Relaxed crystal structures

InTa3O9 (P21/m), relaxed in r2SCAN:
{"group": "P2_1/m", "cell": {"a": 5.126, "b": 7.393, "c": 8.279, "beta": 91.99}, "sites": [["In", "2e", 0.0268, 0.25, 0.4411], ["Ta", "2a", 0, 0, 0], ["Ta", "4f", 0.474, 0.0078, 0.6964], ["O", "2e", 0.1083, 0.25, 0.9766], ["O", "2e", 0.3244, 0.25, 0.6502], ["O", "2e", 0.3955, 0.25, 0.3177], ["O", "4f", 0.15, 0.5691, 0.7854], ["O", "4f", 0.2552, 0.5527, 0.4718], ["O", "4f", 0.3287, 0.5601, 0.1204]]}

SrLaInO4 (Pca21), relaxed in r2SCAN:
{"group": "Pca2_1", "cell": {"a": 12.557, "b": 5.945, "c": 5.86}, "sites": [["Sr", "4a", 0.1477, 0.2067, 0], ["La", "4a", 0.146, 0.6932, 0.4808], ["In", "4a", 0.0005, 0.2461, 0.4895], ["O", "4a", 0.0281, 0.46, 0.7804], ["O", "4a", 0.0324, 0.9511, 0.69], ["O", "4a", 0.1696, 0.3008, 0.4138], ["O", "4a", 0.1744, 0.7756, 0.0823]]}

Zn4InGaO7 (P63/mmc), relaxed in r2SCAN:
{"group": "P6_3/mmc", "cell": {"a": 3.279, "c": 32.833}, "sites": [["Zn", "4e", 0, 0, 0.1713], ["Zn", "4f", "1/3", "2/3", 0.0928], ["In", "2a", 0, 0, 0], ["Ga", "2c", "1/3", "2/3", 0.25], ["O", "2b", 0, 0, 0.25], ["O", "4e", 0, 0, 0.1114], ["O", "4f", "1/3", "2/3", 0.0331], ["O", "4f", "1/3", "2/3", 0.19]]}

BaLaInO4 (Pca21), relaxed in r2SCAN:
{"group": "Pca2_1", "cell": {"a": 13.064, "b": 5.972, "c": 5.887}, "sites": [["Ba", "4a", 0.1461, 0.2316, 0], ["La", "4a", 0.1442, 0.6944, 0.4846], ["In", "4a", -0.0015, 0.2435, 0.4948], ["O", "4a", 0.0128, 0.4742, 0.7697], ["O", "4a", 0.0305, 0.9531, 0.6971], ["O", "4a", 0.164, 0.3048, 0.4589], ["O", "4a", 0.1759, 0.7519, 0.0818]]}
